Relaxed surfaces of YRu2Si2 (I4/mmm)

Miller indices refer to the conventional cell with roughly a = 4.2 Å, c = 9.5 Å. A slab's termination, or an adsorbate's site, needn't be the most stable one. Unless it was free, the lattice is the bulk crystal's, which may come from another functional.

A (001) slab (8 Ru, 8 Si and 4 Y atoms), relaxed in RPBE:
20
Lattice="5.9434 0 0 0 5.9434 0 0 0 24.9501" pbc="T T F"
Y 0 0 8.098
Si 2.972 0 8.927
Si 0 2.972 8.927
Ru 1.509 1.509 10.067
Ru 4.434 1.509 10.067
Ru 1.509 4.434 10.067
Ru 4.434 4.434 10.067
Si 0 0 11.179
Si 2.972 2.972 11.259
Y 2.972 0 12.475
Y 0 2.972 12.475
Si 0 0 13.691
Si 2.972 2.972 13.771
Ru 1.463 1.463 14.884
Ru 4.481 1.463 14.884
Ru 1.463 4.481 14.884
Ru 4.481 4.481 14.884
Si 2.972 0 16.023
Si 0 2.972 16.023
Y 2.972 2.972 16.852

A (001) slab with CO added as an adsorbate (1 C, 1 O, 8 Ru, 8 Si and 4 Y atoms), relaxed in RPBE with the first 13 atoms held:
22
Lattice="5.9434 0 0 0 5.9434 0 0 0 24.9501" pbc="T T F"
Y 0 0 6.848
Si 2.972 0 7.677
Si 0 2.972 7.677
Ru 1.509 1.509 8.817
Ru 4.434 1.509 8.817
Ru 1.509 4.434 8.817
Ru 4.434 4.434 8.817
Si 0 0 9.929
Si 2.972 2.972 10.009
Y 2.972 0 11.225
Y 0 2.972 11.225
Si 0 0 12.441
Si 2.972 2.972 12.521
Ru 1.463 1.466 13.639
Ru 4.48 1.466 13.639
Ru 1.459 4.472 13.617
Ru 4.484 4.472 13.618
Si 2.972 5.928 14.729
Si 0 2.971 14.759
Y 2.969 3.041 15.697
C 2.931 4.97 17.337
O 2.906 5.778 18.177

A (001) slab with CO added as an adsorbate (1 C, 1 O, 8 Ru, 8 Si and 4 Y atoms), relaxed in RPBE with the first 13 atoms held:
22
Lattice="5.9434 0 0 0 5.9434 0 0 0 24.9501" pbc="T T F"
Y 0 0 6.848
Si 2.972 0 7.677
Si 0 2.972 7.677
Ru 1.509 1.509 8.817
Ru 4.434 1.509 8.817
Ru 1.509 4.434 8.817
Ru 4.434 4.434 8.817
Si 0 0 9.929
Si 2.972 2.972 10.009
Y 2.972 0 11.225
Y 0 2.972 11.225
Si 0 0 12.441
Si 2.972 2.972 12.521
Ru 1.465 1.465 13.627
Ru 4.479 1.465 13.627
Ru 1.465 4.479 13.627
Ru 4.479 4.479 13.627
Si 2.972 0 14.756
Si 0 2.972 14.756
Y 2.972 2.972 15.681
C 2.972 2.972 18.281
O 2.972 2.972 19.431
